Relaxed surfaces of VPO5 (P4/n)

Miller indices refer to the conventional cell with roughly a = 6.0 Å, c = 4.4 Å. A slab's termination, or an adsorbate's site, needn't be the most stable one. Unless it was free, the lattice is the bulk crystal's, which may come from another functional.

A (001) slab (30 O, 6 P and 6 V atoms), relaxed in r2SCAN:
42
Lattice="6.0258 0 0 0 6.0258 0 0 0 29.0286" pbc="T T F"
O 1.506 1.506 7.286
V 1.506 1.506 8.835
O 5.719 1.191 9.221
O 3.32 1.822 9.221
O 1.191 3.32 9.221
O 1.822 5.719 9.221
P 4.519 1.506 10.109
P 1.506 4.519 10.109
O 4.219 0.292 10.998
O 4.82 2.721 10.998
O 2.721 4.219 10.998
O 0.292 4.82 10.998
V 4.519 4.519 11.421
O 1.506 1.506 11.675
O 4.519 4.519 12.991
V 1.506 1.506 13.245
O 5.725 1.211 13.622
O 3.313 1.802 13.622
O 1.211 3.313 13.622
O 1.802 5.725 13.622
P 4.519 1.506 14.514
P 1.506 4.519 14.514
O 4.224 0.3 15.407
O 4.815 2.713 15.407
O 2.713 4.224 15.407
O 0.3 4.815 15.407
V 4.519 4.519 15.784
O 1.506 1.506 16.037
O 4.519 4.519 17.353
V 1.506 1.506 17.608
O 5.734 1.206 18.03
O 3.304 1.807 18.03
O 1.206 3.304 18.03
O 1.807 5.734 18.03
P 4.519 1.506 18.919
P 1.506 4.519 18.919
O 4.204 0.307 19.808
O 4.835 2.706 19.808
O 2.706 4.204 19.808
O 0.307 4.835 19.808
V 4.519 4.519 20.194
O 4.519 4.519 21.743
